Relaxed point defects in MgZnSeS (Pna21)

Each is one defect in a periodic cell, named by the atoms that it adds and removes. Nearby atoms may have rearranged, and its site needn't be the most stable one. Unless it was free, the lattice is the bulk crystal's, which may come from another functional.

One S vacancy (Mg12S11Se12Zn12, charge +2), relaxed in r2SCAN+rVV10:
47
Lattice="-6.8668 0 6.5404 0 -8.0197 6.5404 6.8668 8.0197 6.5404" pbc="T T T"
Se 0.534 0.912 2.303
Zn -0.666 -1.019 3.202
Mg 0.528 -3.054 5.463
S -0.626 -5.126 5.7
Se -0.559 -0.831 5.664
S -4.011 1.099 5.727
Se 2.926 4.96 5.707
S 2.861 1.071 5.781
S -0.571 2.953 5.832
Mg -2.933 -0.922 6.543
Zn 0.668 1.087 6.52
Zn 4.058 2.934 6.516
Se -2.924 -4.937 8.902
Se 0.571 0.906 8.949
Se 3.861 3.05 8.938
S -2.924 -1.042 8.999
Se -2.865 2.989 8.957
S 0.588 5.066 9.021
S 4.077 -1.029 9.066
S 4 6.953 9.05
S -6.287 -2.986 9.251
Mg -4.017 -7.085 9.827
Zn -3.954 -2.959 9.831
Mg 6.212 2.936 9.788
Zn 2.797 5.084 9.779
Zn -0.943 -0.595 9.931
Mg -4.053 0.937 9.907
Mg -0.455 3.062 9.902
Mg -0.781 -5.394 10.035
Zn 3.443 -2.981 9.958
Mg 2.912 0.916 9.951
Se -0.516 -0.934 12.217
Se 2.879 4.961 12.226
Se -0.494 7.036 12.239
Se -3.87 -3.044 12.271
S -0.585 2.964 12.348
S 2.854 1.069 12.353
Zn -6.241 -6.954 12.926
Zn 0.627 1.092 13.021
Zn 4.038 2.974 12.979
Zn -2.823 -5.095 13.05
Mg 0.549 -3.057 13.135
Mg -2.879 -0.894 13.181
Mg 4.005 -0.91 13.162
Mg 0.55 4.933 13.257
Se 0.512 0.902 15.445
Zn -0.543 -1.087 16.342

One S vacancy (Mg12S11Se12Zn12, charge -2), relaxed in r2SCAN+rVV10:
47
Lattice="-6.8668 0 6.5404 0 -8.0197 6.5404 6.8668 8.0197 6.5404" pbc="T T T"
Se 0.408 1.134 2.449
Zn -0.594 -0.976 3.25
Se 2.953 4.932 5.595
Se -0.495 -0.933 5.702
S -4.014 1.087 5.748
S -0.525 3.031 5.676
S 2.882 1.067 5.78
S -0.539 -4.931 5.893
Zn 0.628 1.133 6.498
Zn 4.054 2.968 6.496
Mg -2.883 -0.902 6.64
Mg 0.559 -2.927 7.156
Se 0.532 0.758 8.922
Se -2.69 2.941 8.878
Se -2.878 -4.899 9.016
S -6.372 -2.932 9.04
S 4.03 -1.196 9.013
S -3.152 -0.986 9.042
Se 3.954 3.004 8.982
S 4.027 6.963 9.03
S 0.638 5.046 9.061
Zn -0.771 -1.614 9.281
Zn 2.392 -3.329 9.426
Mg -0.292 -4.391 9.754
Zn -4.14 -2.935 9.8
Mg 2.899 0.786 9.832
Zn 2.866 5.06 9.774
Mg -3.951 -7.055 9.85
Mg -4.06 1.062 9.866
Mg -0.392 2.939 9.855
Mg 6.317 3.09 9.971
Se -0.495 -0.988 12.059
Se 2.937 4.958 12.23
Se -0.481 7.13 12.222
Se -4.049 -3.061 12.274
S 2.88 1.061 12.312
S -0.548 2.937 12.316
Zn -2.758 -5.042 12.982
Zn 0.599 0.99 13
Zn -6.23 -6.858 13.098
Mg 0.607 -3.024 13.138
Mg -2.815 -0.963 13.11
Mg 3.987 -0.98 13.106
Zn 4.079 2.947 13.111
Mg 0.55 4.962 13.137
Se 0.515 0.954 15.492
Zn -0.639 -1.104 16.289

One S vacancy (Mg12S11Se12Zn12, charge -3, atomic moments summing to 0.4 μB), loosely relaxed in r2SCAN+rVV10:
47
Lattice="-6.8668 0 6.5404 0 -8.0197 6.5404 6.8668 8.0197 6.5404" pbc="T T T"
Se 0.41 1.171 2.436
Zn -0.586 -0.943 3.199
Se -0.481 -0.932 5.63
Se 2.955 4.947 5.602
S -3.99 1.07 5.763
S 2.884 1.064 5.8
S -0.544 2.956 5.768
S -0.52 -4.933 5.862
Zn 4.054 2.985 6.486
Zn 0.631 1.084 6.554
Mg -2.825 -0.914 6.656
Mg 0.586 -2.902 7.107
Se -2.726 2.98 8.924
Se -2.893 -4.919 8.975
S -6.362 -2.921 9.012
S 4.051 -1.161 9.024
S -3.154 -0.972 9.038
Se 0.527 0.74 8.966
Se 3.961 3.015 8.977
S 0.628 5.049 9.045
S 4.015 6.971 9.015
Zn -0.773 -1.792 9.289
Zn 2.22 -3.338 9.371
Zn -4.115 -2.936 9.772
Mg 2.897 0.799 9.831
Mg -0.402 2.932 9.844
Zn 2.854 5.067 9.751
Mg -3.936 -7.048 9.867
Mg -0.341 -4.392 9.861
Mg -4.069 1.071 9.881
Mg 6.326 3.115 9.957
Se -0.487 -0.962 12.104
Se -4.013 -3.08 12.217
Se 2.943 4.974 12.214
Se -0.479 7.14 12.225
S 2.888 1.077 12.309
S -0.54 2.942 12.319
Zn -2.766 -5.047 13.034
Zn 0.603 0.987 13.041
Zn -6.213 -6.852 13.089
Mg 0.589 -3.042 13.094
Mg -2.815 -0.98 13.126
Mg 3.98 -0.973 13.099
Zn 4.101 2.955 13.082
Mg 0.554 4.97 13.12
Se 0.534 0.979 15.53
Zn -0.634 -1.087 16.285

One Se vacancy (Mg12S12Se11Zn12, charge +2), relaxed in r2SCAN+rVV10:
47
Lattice="-6.8668 0 6.5404 0 -8.0197 6.5404 6.8668 8.0197 6.5404" pbc="T T T"
Zn -0.855 -1.542 3.399
S -0.589 -5.041 5.728
Se -0.502 -0.919 5.655
Se 2.902 4.939 5.703
S -3.977 1.055 5.765
S 2.86 1.051 5.829
S -0.59 2.963 5.808
Zn 0.636 1.104 6.484
Zn 4.052 2.961 6.531
Mg 0.579 -3.067 6.572
Mg -2.89 -0.967 6.587
Se -2.902 -4.998 8.878
Se 0.484 0.986 8.91
Se -2.985 3.059 8.944
S -6.243 -2.962 8.999
S 0.637 -2.904 9.005
S -2.828 -1.139 9.017
Se 3.929 3.06 8.956
S 4.013 6.925 9.013
S 4.007 -1.071 9.082
S 0.559 5.093 9.054
Zn -0.563 -1.037 9.732
Zn 2.769 5.048 9.747
Zn -4.04 -3.001 9.779
Zn 2.831 -2.931 9.834
Mg 6.31 3.048 9.795
Mg -3.923 -7.111 9.856
Mg 2.855 0.931 9.866
Mg -0.568 3.113 9.863
Mg -0.8 -4.455 10.064
Mg -3.44 0.896 10.073
Se -3.921 -3.075 12.205
Se -0.535 -0.938 12.186
Se 2.928 4.95 12.187
Se -0.533 7.064 12.249
S 2.82 1.06 12.307
S -0.607 2.923 12.309
Zn -6.234 -6.933 12.354
Zn 0.602 1.062 13.043
Zn 4.028 2.922 12.953
Zn -2.825 -5.07 13.053
Mg 3.943 -0.931 13.106
Mg 0.559 4.913 13.085
Mg 0.546 -3.036 13.172
Mg -2.872 -0.956 13.2
Se 0.544 0.916 15.52
Zn -0.645 -1.078 16.322

One Se vacancy (Mg12S12Se11Zn12, charge -2), relaxed in r2SCAN+rVV10:
47
Lattice="-6.8668 0 6.5404 0 -8.0197 6.5404 6.8668 8.0197 6.5404" pbc="T T T"
Zn -0.084 -0.558 3.377
S -0.67 -5.026 5.62
S -0.531 2.875 5.624
S 2.785 1.046 5.664
Se 2.926 4.995 5.664
S -4.009 1.059 5.764
Se -0.537 -1.041 5.866
Zn 3.978 2.908 6.42
Zn 0.579 1.013 6.515
Mg -2.94 -0.963 6.588
Mg 0.526 -3.197 6.667
Zn 0.838 -6.364 7.146
Se -2.788 -5.05 8.901
Se -2.973 2.952 8.947
Se 3.908 3.047 8.882
S -6.213 -2.902 9.031
S -2.957 -1.06 9.043
S 4.014 -1.091 9.012
Se 0.505 0.94 8.983
S 0.558 5.075 9.007
S 0.531 -3.024 9.118
S 4.154 6.972 9.09
Mg -0.28 -5.432 9.537
Zn -4 -3.051 9.727
Zn 2.793 -2.997 9.72
Zn -0.692 -1.097 9.722
Mg -4.52 0.812 9.66
Zn 2.848 5.137 9.702
Mg 6.317 3.152 9.767
Mg -3.953 -7.132 9.867
Mg 2.893 0.907 9.87
Mg -0.593 3.071 9.874
Se -3.953 -3.133 12.213
Se -0.56 -0.952 12.197
Se 2.838 4.937 12.167
S 2.824 1.031 12.305
S -0.612 2.962 12.322
Se -0.455 7.229 12.288
Zn -2.737 -5.144 12.995
Zn 0.591 1.06 13.035
Zn 4.038 2.953 12.973
Mg 0.515 -3.119 13.068
Mg -2.952 -0.942 13.08
Mg 0.48 5.032 13.143
Mg 4.058 -0.915 13.199
Se 0.519 0.954 15.474
Zn -0.616 -1.05 16.404

One Se vacancy (Mg12S12Se11Zn12, charge -3, atomic moments summing to 0.3 μB), relaxed in r2SCAN+rVV10:
47
Lattice="-6.8668 0 6.5404 0 -8.0197 6.5404 6.8668 8.0197 6.5404" pbc="T T T"
Zn -0.181 -0.433 3.2
S -0.688 -5.013 5.6
S -4.008 1.053 5.746
S -0.548 2.874 5.65
Se 2.926 4.973 5.669
Se -0.533 -1.041 5.826
S 2.844 1.016 5.755
Zn 0.592 1.002 6.472
Zn 4 2.9 6.45
Mg -2.915 -0.932 6.61
Mg 0.509 -3.199 6.662
Zn 0.748 -6.482 7.194
Se -2.732 -5.038 8.928
Se -2.905 2.982 8.936
Se 3.918 3.048 8.902
S -6.196 -2.896 9.013
S 3.993 -1.12 9.032
Se 0.513 0.945 8.964
S 0.546 5.069 8.992
S 4.064 6.935 9.049
S 0.508 -3.01 9.108
S -2.995 -0.992 9.076
Mg -0.151 -5.501 9.6
Zn 2.756 -3.052 9.727
Zn -3.988 -3.037 9.715
Zn -0.711 -1.085 9.688
Zn 2.809 5.12 9.715
Mg -4.536 0.973 9.754
Mg 6.336 3.17 9.763
Mg -3.929 -7.122 9.86
Mg 2.895 0.899 9.852
Mg -0.565 3.073 9.87
Se -3.961 -3.132 12.208
Se -0.542 -0.959 12.19
Se 2.846 4.953 12.186
S 2.829 1.047 12.294
S -0.596 2.957 12.323
Se -0.475 7.198 12.254
Zn -2.746 -5.148 12.997
Zn 0.601 1.05 13.045
Zn 4.048 2.968 13.004
Mg 0.513 -3.138 13.058
Mg -2.921 -0.981 13.114
Mg 0.488 5.032 13.141
Mg 4.045 -0.917 13.177
Se 0.517 0.948 15.479
Zn -0.635 -1.078 16.393

One Mg vacancy (Mg11S12Se12Zn12, charge -2), relaxed in r2SCAN+rVV10:
47
Lattice="-6.8668 0 6.5404 0 -8.0197 6.5404 6.8668 8.0197 6.5404" pbc="T T T"
Se 0.514 0.944 2.39
Zn -0.583 -1.049 3.337
Se -0.423 -1.067 5.718
S -0.594 2.951 5.735
Se 2.928 4.967 5.68
S -0.562 -5.041 5.798
S -3.994 1.028 5.789
S 2.837 1.07 5.76
Zn 0.53 1.005 6.416
Zn 4.041 2.935 6.49
Mg -2.769 -0.955 6.578
Se -2.93 -4.967 8.925
Se 0.514 0.954 8.923
Se -2.915 3.072 8.926
Se 3.982 3.058 8.946
S -6.274 -2.931 9.017
S 0.586 -2.931 9.011
S -2.835 -1.067 9.041
S 4.02 -1.075 9.025
S 0.595 5.073 9.011
S 4.038 6.955 9.042
Zn 2.732 -2.949 9.733
Mg -0.522 -4.89 9.803
Zn -4.032 -2.948 9.848
Zn -0.577 -1.131 9.753
Mg -3.977 0.929 9.844
Mg 2.884 0.922 9.843
Mg -0.551 3.069 9.846
Zn 2.83 5.073 9.759
Mg -3.952 -7.086 9.896
Mg 6.36 3.117 9.961
Se -4.115 -3.104 12.236
Se -0.572 -0.924 12.233
Se 2.931 4.939 12.204
Se -0.503 7.071 12.197
S 2.828 1.047 12.295
S -0.58 2.951 12.304
Zn -6.264 -6.873 13.003
Zn -2.857 -4.996 12.957
Zn 4.137 2.909 12.997
Mg 0.527 -3.069 13.083
Mg -2.999 -1.029 13.091
Mg 4 -0.924 13.139
Zn 0.602 1.055 13.052
Mg 0.567 4.953 13.141
Se 0.527 0.961 15.502
Zn -0.621 -1.068 16.289

One Zn vacancy (Mg12S12Se12Zn11, charge -2), relaxed in r2SCAN+rVV10:
47
Lattice="-6.8668 0 6.5404 0 -8.0197 6.5404 6.8668 8.0197 6.5404" pbc="T T T"
Se 0.5 0.914 2.319
Zn -0.565 -1.002 3.254
Se -0.504 -0.976 5.723
S 2.857 1.068 5.749
Se 2.934 4.985 5.676
S -0.613 -5.082 5.767
S -3.988 1.078 5.76
S -0.546 2.963 5.763
Zn 0.612 1.057 6.468
Zn 4.044 2.95 6.487
Mg 0.518 -3.17 6.577
Mg -2.925 -0.88 6.562
Se -2.931 -4.952 8.929
Se 0.528 0.932 8.941
Se -2.905 3.057 8.938
Se 3.95 3.067 8.938
S -6.3 -2.958 9.042
S 0.582 -2.975 9.048
S -2.852 -1.064 9.035
S 4.014 -1.071 9.02
S 0.582 5.064 9.024
S 4.03 6.953 9.043
Zn -0.629 -1.098 9.743
Mg -0.528 -5.053 9.829
Zn -4.069 -2.954 9.751
Zn 2.818 -2.957 9.752
Mg -4.075 0.926 9.814
Zn 2.819 5.098 9.776
Mg -3.973 -7.088 9.926
Mg 2.906 0.928 9.878
Mg -0.544 3.068 9.87
Mg 6.332 3.064 9.94
Se -3.942 -3.069 12.214
Se -0.516 -0.934 12.201
Se 2.865 4.972 12.218
Se -0.467 7.152 12.227
S 2.847 1.072 12.309
S -0.587 2.943 12.314
Zn -2.81 -5.148 12.979
Zn 4.102 2.995 12.988
Mg 0.559 -3.059 13.126
Mg -2.897 -0.939 13.118
Mg 4.085 -0.895 13.127
Zn 0.635 1.076 13.064
Mg 0.472 5.024 13.12
Se 0.508 0.924 15.481
Zn -0.629 -1.099 16.415

One Zn vacancy (Mg12S12Se12Zn11, charge -1, atomic moments summing to 0.6 μB), relaxed in r2SCAN+rVV10:
47
Lattice="-6.8668 0 6.5404 0 -8.0197 6.5404 6.8668 8.0197 6.5404" pbc="T T T"
Se 0.485 0.85 2.297
Zn -0.603 -1.065 3.253
S -0.624 -5.121 5.747
Se -0.489 -0.984 5.699
S 2.857 1.071 5.725
S -0.528 2.951 5.73
Se 2.945 4.994 5.675
S -4.011 1.078 5.797
Zn 0.625 1.053 6.474
Zn 4.042 2.949 6.482
Mg 0.539 -3.191 6.563
Mg -2.903 -0.881 6.564
Se -2.93 -4.967 8.922
Se 0.516 0.935 8.934
Se -2.907 3.06 8.923
Se 3.926 3.071 8.929
S 0.594 -2.969 9.028
S -2.841 -1.086 9.022
S 4.031 -1.056 9.047
S -6.281 -2.969 9.064
S 0.563 5.099 9.063
S 4.008 6.959 9.068
Zn 2.826 -2.953 9.748
Zn -0.623 -1.096 9.746
Mg -0.533 -5.024 9.791
Zn -4.041 -2.963 9.767
Mg -4.03 0.91 9.789
Zn 2.807 5.089 9.778
Mg 2.886 0.935 9.872
Mg -0.55 3.07 9.872
Mg 6.3 3.071 9.912
Mg -3.975 -7.073 9.954
Se -3.926 -3.071 12.22
Se -0.521 -0.938 12.201
Se 2.895 4.969 12.22
S 2.822 1.08 12.303
S -0.586 2.972 12.32
Se -0.492 7.164 12.277
Zn -2.792 -5.144 12.971
Zn 0.608 1.077 13.043
Zn 4.087 2.959 12.995
Mg 0.556 -3.058 13.143
Mg -2.895 -0.928 13.131
Mg 4.006 -0.875 13.168
Mg 0.536 4.994 13.167
Se 0.528 0.965 15.474
Zn -0.603 -1.005 16.374

One interstitial S atom (Mg12S13Se12Zn12, charge -2), loosely relaxed in r2SCAN+rVV10:
49
Lattice="-6.8668 0 6.5404 0 -8.0197 6.5404 6.8668 8.0197 6.5404" pbc="T T T"
Se 0.512 0.899 2.342
Zn -0.544 -1.113 3.147
Se -0.459 -0.932 5.606
S -3.965 1.098 5.72
S -0.552 2.94 5.705
Se 2.84 4.926 5.696
S -0.519 -5.106 5.759
S 2.915 0.976 5.903
Zn 0.658 1.114 6.469
Zn 4.065 2.959 6.464
Mg 0.56 -3.069 6.568
Mg -2.798 -0.825 6.613
S -6.25 -3.013 8.93
Se 0.256 1.167 8.867
Se 4.124 2.996 8.928
S 4.151 6.968 8.925
Se -2.885 -5.024 8.99
S 0.491 -2.89 8.988
S -2.877 -1.1 9.022
Se -3.292 2.875 9.057
S 3.584 -0.734 9.338
S 1.121 5 9.272
Mg -0.784 3.439 9.629
Zn -4.043 -3 9.715
Zn -0.628 -0.952 9.712
Mg -3.962 -7.192 9.827
Mg -0.49 -4.952 9.843
Zn 2.744 -2.868 9.756
Zn 3.245 5.042 9.866
Mg -4.074 0.74 10.031
Mg 2.548 1.27 9.955
Se -3.985 -3.038 12.139
Se -0.464 -0.821 12.091
Se -0.524 7.067 12.081
S -0.618 3.041 12.159
Se 3.097 5.009 12.318
S 2.833 1.198 12.382
Zn -6.187 -7.026 12.971
Mg 3.95 -0.92 12.977
Zn 0.556 1.18 12.965
Mg 0.612 4.969 12.979
Zn 4.145 2.966 13.106
Zn -2.769 -4.943 13.158
Mg 0.502 -3.008 13.345
Mg -2.789 -1.041 13.424
S -1.546 -2.799 14.553
Se 0.532 0.835 15.415
Zn -0.699 -1.255 16.092
Mg -0.418 2.972 16.389

One interstitial S atom (Mg12S13Se12Zn12, charge -1, atomic moments summing to 0.7 μB), loosely relaxed in r2SCAN+rVV10:
49
Lattice="-6.8668 0 6.5404 0 -8.0197 6.5404 6.8668 8.0197 6.5404" pbc="T T T"
Se 0.533 0.913 2.349
Zn -0.532 -1.089 3.165
Se -0.463 -0.954 5.618
S -3.99 1.054 5.689
S -0.56 2.894 5.692
Se 2.885 4.922 5.666
S -0.533 -5.094 5.766
S 2.924 0.969 5.889
Zn 0.663 1.069 6.473
Zn 4.065 2.937 6.463
Mg 0.583 -3.075 6.577
Mg -2.814 -0.865 6.598
Se 0.286 1.13 8.886
Se 4.058 3.062 8.926
S 4.158 7.024 8.929
Se -2.898 -4.981 8.967
S -6.242 -2.996 8.977
S 0.49 -2.876 9.002
S -2.878 -1.075 9.02
Se -3.289 2.946 8.956
S 1.05 5.074 9.167
S 3.657 -0.742 9.295
Zn -0.65 -0.969 9.734
Mg -0.744 3.346 9.7
Mg -3.983 -7.141 9.795
Mg -0.503 -4.953 9.822
Zn -4.03 -2.967 9.752
Zn 2.714 -2.839 9.762
Zn 3.212 5.139 9.827
Mg 6.4 3.01 9.86
Mg -4.043 0.794 10.011
Mg 2.583 1.253 9.952
Se -0.45 -0.873 12.132
Se -0.52 7.058 12.13
Se -3.926 -3.04 12.192
S -0.606 3.011 12.188
Se 3.032 4.999 12.264
S 2.83 1.175 12.375
Zn -6.202 -7.003 12.979
Zn -2.802 -5.066 13.039
Mg 3.95 -0.918 13.001
Zn 0.571 1.145 12.991
Mg 0.589 4.953 13.046
Zn 4.119 2.975 13.078
Mg 0.527 -3.088 13.216
Mg -2.734 -1.042 13.409
S -1.441 -2.897 14.682
Se 0.495 0.87 15.433
Zn -0.748 -1.154 16.202

One interstitial Se atom (Mg12S12Se13Zn12, charge -2), loosely relaxed in r2SCAN+rVV10:
49
Lattice="-6.8668 0 6.5404 0 -8.0197 6.5404 6.8668 8.0197 6.5404" pbc="T T T"
Se 0.498 0.848 2.344
Zn -0.593 -1.147 3.134
Se -0.492 -0.956 5.596
Se 2.822 4.936 5.6
S -3.992 1.046 5.694
S -0.583 2.929 5.716
S -0.544 -5.129 5.765
S 2.859 0.991 5.865
Zn 4.017 2.979 6.407
Zn 0.614 1.092 6.467
Mg 0.554 -3.089 6.552
Mg -2.829 -0.869 6.616
S -6.247 -3.032 8.941
Se 0.275 1.099 8.876
Se 4.126 3.072 8.87
S 4.121 6.973 8.874
Se -2.821 -5.042 9.007
S 0.62 -2.916 8.974
S -2.814 -1.224 9.014
Se -3.276 2.643 9.046
S 1.053 4.97 9.22
S 3.622 -0.523 9.376
Zn 2.933 -2.822 9.635
Zn -4.043 -3.069 9.738
Zn -0.559 -1.034 9.734
Mg -0.805 3.296 9.684
Mg -3.949 -7.187 9.806
Mg -0.404 -4.959 9.848
Zn 3.183 5.077 9.802
Mg 6.423 2.972 9.856
Mg -4.089 0.555 10.014
Mg 2.533 1.43 9.983
Se -0.516 -0.88 12.138
Se -0.531 7.034 12.116
Se -3.984 -3.059 12.15
S -0.631 2.996 12.178
Se 3.055 4.987 12.271
S 2.792 1.219 12.407
Mg 3.915 -0.915 12.917
Zn -6.203 -7.047 12.977
Zn 0.526 1.125 12.992
Mg 0.593 4.93 13.002
Zn 4.122 2.978 13.128
Zn -2.816 -5.039 13.173
Mg 0.472 -3.051 13.325
Mg -2.87 -0.936 13.452
Se -1.759 -2.847 14.701
Se 0.535 0.844 15.438
Zn -0.74 -1.174 16.165

One interstitial Se atom (Mg12S12Se13Zn12, charge -1, atomic moments summing to 0.7 μB), loosely relaxed in r2SCAN+rVV10:
49
Lattice="-6.8668 0 6.5404 0 -8.0197 6.5404 6.8668 8.0197 6.5404" pbc="T T T"
Se 0.549 0.88 2.339
Zn -0.542 -1.112 3.153
Se -0.479 -0.969 5.611
Se 2.854 4.925 5.615
S -4.008 1.004 5.656
S -0.57 2.876 5.691
S -0.551 -5.122 5.763
S 2.892 0.987 5.878
Zn 0.634 1.05 6.478
Zn 4.03 2.963 6.458
Mg 0.556 -3.098 6.566
Mg -2.826 -0.894 6.597
Se 0.291 1.078 8.905
Se -3.372 2.819 8.889
Se 4.063 3.108 8.91
S 4.161 7.017 8.908
Se -2.847 -5.001 8.974
S -6.25 -3.014 8.956
S 0.561 -2.884 8.995
S -2.841 -1.14 9.018
S 1.031 5.099 9.173
S 3.702 -0.605 9.302
Zn -4.042 -3.015 9.717
Zn 2.814 -2.776 9.706
Mg -3.966 -7.149 9.767
Mg -0.437 -4.964 9.819
Zn -0.623 -1.032 9.78
Mg -0.702 3.266 9.753
Zn 3.169 5.163 9.819
Mg 6.392 3.005 9.857
Mg -4.042 0.678 10.024
Mg 2.584 1.344 9.972
Se -3.976 -3.067 12.142
Se -0.515 -0.93 12.198
S -0.628 2.97 12.209
Se -0.535 7.033 12.152
Se 3.028 4.973 12.264
S 2.794 1.164 12.391
Zn -6.213 -7.027 12.966
Zn -2.842 -5.113 12.973
Mg 3.929 -0.932 12.987
Zn 0.54 1.097 13.018
Mg 0.585 4.924 13.031
Zn 4.105 2.954 13.089
Mg 0.508 -3.124 13.268
Mg -2.855 -1.021 13.4
Se -1.701 -3.034 14.757
Se 0.503 0.87 15.451
Zn -0.735 -1.148 16.235

One interstitial Mg atom (Mg13S12Se12Zn12, charge +2), relaxed in r2SCAN+rVV10:
49
Lattice="-6.8668 0 6.5404 0 -8.0197 6.5404 6.8668 8.0197 6.5404" pbc="T T T"
Se 0.485 0.94 2.43
Zn -0.652 -1.064 3.233
Se -0.594 -0.878 5.742
S 2.97 1.037 5.73
Se 2.96 4.9 5.68
S -0.541 -5.083 5.782
S -3.921 1.066 5.845
S -0.603 2.891 5.837
Mg -3.096 -1.22 6.356
Zn 0.837 1.062 6.409
Zn 4.113 2.927 6.513
Mg 0.504 -3.055 6.613
Mg -1.725 0.996 7.553
Se -2.895 -4.928 8.947
S -2.776 -0.986 8.866
Se 0.532 0.95 8.908
Se -2.869 3.006 8.882
Se 3.968 3.017 8.933
S 0.584 5.086 9.02
S 0.631 -2.983 9.05
S -6.297 -2.916 9.065
S 4.058 -1.101 9.059
S 3.996 6.932 9.102
Zn -4.065 -2.937 9.661
Zn 2.805 5.011 9.703
Zn 2.829 -2.905 9.816
Zn -0.556 -1.132 9.788
Mg -3.962 -7.067 9.877
Mg -0.544 -4.951 9.897
Mg -4.038 0.893 9.867
Mg 2.968 0.9 9.913
Mg -0.484 3.13 9.935
Mg 6.336 3.062 9.875
Se -4.017 -2.897 12.122
Se 2.815 4.696 12.142
Se -0.471 -0.971 12.192
Se -0.457 7.071 12.242
S 2.887 0.973 12.337
S -0.56 2.876 12.332
Zn -2.937 -4.825 12.904
Zn 4.112 2.824 13.043
Zn -6.228 -6.951 13.068
Mg 0.586 -3.087 13.14
Zn 0.674 1.028 13.073
Mg 4.032 -0.993 13.183
Mg -2.79 -0.929 13.184
Mg 0.493 4.897 13.168
Se 0.539 0.939 15.509
Zn -0.574 -1.062 16.344

One interstitial Mg atom (Mg13S12Se12Zn12, charge +1, atomic moments summing to 0.4 μB), loosely relaxed in r2SCAN+rVV10:
49
Lattice="-6.8668 0 6.5404 0 -8.0197 6.5404 6.8668 8.0197 6.5404" pbc="T T T"
Se 0.5 0.942 2.393
Zn -0.605 -1.086 3.202
Se -0.525 -0.925 5.673
S 2.989 1.05 5.709
S -4.064 1.076 5.742
Se 2.943 4.921 5.691
S -0.594 -5.069 5.773
S -0.588 2.878 5.828
Mg -3.015 -1.056 6.44
Zn 0.852 1.026 6.382
Zn 4.112 2.951 6.501
Mg 0.513 -3.078 6.616
Mg -1.616 1.025 7.65
S -2.809 -1.054 8.943
Se 0.588 0.936 8.93
Se -2.878 3.048 8.925
Se 3.967 3.037 8.93
Se -2.912 -4.953 8.957
S -6.291 -2.959 9.038
S 4.051 -1.077 9.042
S 0.607 5.093 9.038
S 0.621 -2.989 9.057
S 4.025 6.936 9.083
Zn -4.07 -2.939 9.736
Zn 2.839 5.035 9.743
Mg -3.992 -7.086 9.84
Zn 2.838 -2.905 9.81
Zn -0.582 -1.155 9.789
Mg -4.011 0.892 9.827
Mg -0.553 -4.969 9.894
Mg 2.991 0.917 9.918
Mg -0.479 3.131 9.928
Mg 6.335 3.062 9.871
Se -3.995 -2.986 12.193
Se -0.481 -0.987 12.196
Se 2.881 4.823 12.184
Se -0.506 7.05 12.227
S 2.864 1.001 12.336
S -0.551 2.902 12.324
Zn -2.965 -4.962 12.944
Zn -6.292 -6.95 13.018
Zn 0.641 1.024 13.047
Mg 0.572 -3.106 13.147
Zn 4.073 2.864 13.059
Mg 4.003 -0.977 13.183
Mg -2.822 -0.949 13.157
Mg 0.531 4.914 13.154
Se 0.51 0.935 15.471
Zn -0.592 -1.06 16.332

One interstitial Zn atom (Mg12S12Se12Zn13, charge +1, atomic moments summing to 0.6 μB), relaxed in r2SCAN+rVV10:
49
Lattice="-6.8668 0 6.5404 0 -8.0197 6.5404 6.8668 8.0197 6.5404" pbc="T T T"
Se 0.502 0.936 2.369
Zn -0.612 -1.077 3.202
Se -0.506 -0.958 5.655
S -4.074 1.05 5.71
S -0.546 2.943 5.75
Se 2.94 4.927 5.685
S -0.589 -5.071 5.752
S 2.897 1.037 5.765
Zn 0.691 1.058 6.415
Mg -2.96 -1.009 6.462
Zn 4.082 2.921 6.487
Mg 0.559 -3.092 6.572
Zn -1.687 0.949 7.933
Se -2.901 -4.953 8.93
Se 3.969 3.053 8.922
S 0.628 -2.969 9.019
S -6.27 -2.943 9.038
S -2.822 -1.075 9.004
S 4.047 -1.092 9.033
Se 0.604 0.954 8.965
Se -2.893 3.038 8.952
S 0.61 5.087 9.016
S 4.027 6.937 9.054
Zn 2.832 5.052 9.74
Mg -3.985 -7.092 9.813
Mg -0.533 -4.957 9.844
Zn -4.072 -3.003 9.779
Zn 2.818 -2.896 9.815
Zn -0.558 -1.143 9.8
Mg -4.05 0.889 9.892
Mg 3.033 0.923 9.919
Mg -0.481 3.136 9.925
Mg 6.338 3.073 9.853
Se -3.926 -3.08 12.212
Se -0.499 -0.947 12.203
Se 2.886 4.875 12.183
Se -0.515 7.057 12.2
S 2.875 1.029 12.331
S -0.565 2.921 12.327
Zn -6.288 -6.955 12.996
Zn -2.824 -5.115 12.953
Zn 0.647 1.054 13.03
Zn 4.069 2.914 13.031
Mg 0.566 -3.071 13.125
Mg -2.859 -0.962 13.141
Mg 0.536 4.936 13.144
Mg 4.002 -0.964 13.159
Se 0.508 0.939 15.462
Zn -0.588 -1.072 16.303

S in place of one Mg atom (Mg11S13Se12Zn12, charge +2), loosely relaxed in r2SCAN+rVV10:
48
Lattice="-6.8668 0 6.5404 0 -8.0197 6.5404 6.8668 8.0197 6.5404" pbc="T T T"
Se 0.513 0.908 2.439
Zn -0.622 -1.136 3.134
Se 2.857 4.955 5.631
Se -0.419 -0.925 5.719
S -0.643 2.948 5.704
S -0.646 -5.214 5.815
S -4.02 1.029 5.774
S 2.856 1.112 5.767
Zn 0.689 1.209 6.543
Zn 4.055 2.993 6.494
Mg -2.937 -0.984 6.611
S 0.564 -2.966 6.667
S 0.639 -2.838 8.793
Se 0.535 0.987 8.943
Se -2.906 3.043 8.933
Se 3.933 3.073 8.935
Se -2.943 -4.948 8.984
S -2.887 -1.078 9.047
S 4.048 -1.016 9.049
S 0.582 5.084 9.041
S -6.297 -2.998 9.065
S 4.018 6.939 9.082
Zn -4.096 -2.956 9.724
Zn -0.71 -0.896 9.741
Mg -0.568 -4.979 9.785
Zn 3.032 -2.93 9.766
Zn 2.803 5.055 9.772
Mg -4.006 -7.108 9.867
Mg -3.986 0.939 9.885
Mg 2.907 0.959 9.915
Mg 6.287 3.022 9.885
Mg -0.533 3.107 9.897
Se -0.525 -0.999 12.145
Se 2.913 4.935 12.217
Se -0.546 7.031 12.236
Se -3.949 -3.006 12.268
S 2.819 1.045 12.345
S -0.601 2.924 12.317
Zn 0.591 1.053 13.033
Zn -6.24 -7.054 13.067
Zn -2.838 -5.156 13.064
Zn 3.98 2.928 13.068
Mg 0.542 4.908 13.143
Mg 0.513 -3.101 13.16
Mg 3.948 -0.951 13.162
Mg -2.839 -0.805 13.184
Se 0.504 0.927 15.474
Zn -0.586 -1.064 16.335
